Relaxed surfaces of InAlO3 (P63/mmc)

Miller indices refer to the conventional cell with roughly a = 3.2 Å, c = 11.9 Å. A slab's termination, or an adsorbate's site, needn't be the most stable one. Unless it was free, the lattice is the bulk crystal's, which may come from another functional.

A (10-10) slab (8 Al, 8 In and 24 O atoms), relaxed in r2SCAN:
40
Lattice="3.2512 0 0 0 11.8713 0 0 0 24.6641" pbc="T T F"
O 0 7.189 7.081
O 0 10.618 7.081
Al 0 8.903 7.543
In 1.626 6.125 8.053
In 1.626 11.682 8.053
O 1.626 2.968 8.271
O 1.626 8.903 8.355
O 0 0.93 8.87
Al 0 2.968 8.907
O 0 5.006 8.87
O 1.626 7.045 10.059
O 1.626 10.762 10.059
Al 1.626 8.903 10.217
O 0 2.968 10.812
In 0 0.035 10.901
In 0 5.901 10.901
O 0 8.903 11.072
Al 1.626 2.968 11.711
O 1.626 1.087 11.82
O 1.626 4.849 11.82
O 0 7.023 12.844
O 0 10.784 12.844
Al 0 8.903 12.953
O 1.626 2.968 13.592
In 1.626 5.97 13.763
In 1.626 11.837 13.763
O 1.626 8.903 13.852
Al 0 2.968 14.447
O 0 1.109 14.605
O 0 4.827 14.605
O 1.626 6.866 15.794
Al 1.626 8.903 15.757
O 1.626 10.941 15.794
O 0 2.968 16.309
O 0 8.903 16.393
In 0 0.189 16.611
In 0 5.746 16.611
Al 1.626 2.968 17.121
O 1.626 1.253 17.584
O 1.626 4.683 17.584

A (21-30) slab (20 Al, 20 In and 60 O atoms), relaxed in r2SCAN:
100
Lattice="8.602 0 0 0 11.8713 0 0 0 24.6274" pbc="T T F"
O 0.741 7.104 7.08
O 0.741 10.703 7.08
Al 0.917 8.903 7.477
In 2.439 0.001 7.586
O 2.262 2.968 7.643
In 2.439 5.935 7.586
O 4.18 1.148 7.724
O 4.18 4.788 7.724
O 2.622 8.903 7.705
Al 3.94 2.968 8.025
O 6.217 7.179 8.154
O 6.217 10.628 8.154
O 7.939 2.968 8.637
In 7.997 6.143 8.556
Al 6.322 8.903 8.563
In 7.997 11.664 8.556
O 8.173 8.903 8.732
O 1.113 0.981 8.909
Al 1.05 2.968 8.895
O 1.113 4.955 8.909
O 3.135 6.987 9.325
O 3.135 10.82 9.325
Al 3.189 8.903 9.37
In 4.955 0.014 9.496
In 4.955 5.922 9.496
O 4.87 2.968 9.605
O 4.983 8.903 9.78
O 6.752 1.009 9.904
Al 6.735 2.968 9.883
O 6.752 4.927 9.904
O 0.045 7.049 10.438
O 0.045 10.758 10.438
Al 0.124 8.903 10.516
In 1.861 0.029 10.735
O 1.787 2.968 10.669
In 1.861 5.907 10.735
O 1.956 8.903 10.784
O 3.698 1.095 11.019
Al 3.642 2.968 11.029
O 3.698 4.841 11.019
O 5.538 7.024 11.427
O 5.538 10.783 11.427
Al 5.571 8.903 11.537
O 7.302 2.968 11.68
In 7.348 0 11.792
In 7.348 5.936 11.792
O 7.414 8.903 11.842
O 0.581 1.088 12.116
Al 0.539 2.968 12.06
O 0.581 4.848 12.116
O 2.491 7.024 12.512
O 2.491 10.783 12.512
Al 2.533 8.903 12.567
In 4.326 0 12.836
O 4.26 2.968 12.785
In 4.326 5.935 12.836
O 4.373 8.903 12.948
Al 6.103 2.968 13.091
O 6.136 1.088 13.2
O 6.136 4.847 13.2
O 7.976 7.03 13.609
Al 8.032 8.903 13.598
O 7.976 10.777 13.609
O 1.116 2.968 13.843
In 1.211 5.964 13.892
In 1.211 11.843 13.892
O 1.285 8.903 13.958
Al 2.948 2.968 14.111
O 3.027 1.113 14.189
O 3.027 4.823 14.189
O 4.922 6.944 14.724
Al 4.939 8.903 14.745
O 4.922 10.863 14.724
O 6.691 2.968 14.847
O 6.804 8.903 15.023
In 6.719 5.949 15.132
In 6.719 11.858 15.132
O 8.539 1.052 15.302
Al 8.485 2.968 15.257
O 8.539 4.884 15.302
O 1.959 6.917 15.718
Al 2.022 8.903 15.732
O 1.959 10.89 15.718
O 3.501 2.968 15.895
O 3.735 8.903 15.99
In 3.677 0.207 16.071
Al 5.352 2.968 16.065
In 3.677 5.729 16.071
O 5.458 1.243 16.473
O 5.458 4.693 16.473
Al 7.734 8.903 16.602
O 0.45 2.968 16.922
O 7.494 7.083 16.904
O 7.494 10.724 16.904
In 0.633 -0.001 17.041
In 0.633 5.937 17.041
O 0.81 8.903 16.985
Al 2.155 2.968 17.15
O 2.331 1.169 17.547
O 2.331 4.767 17.547
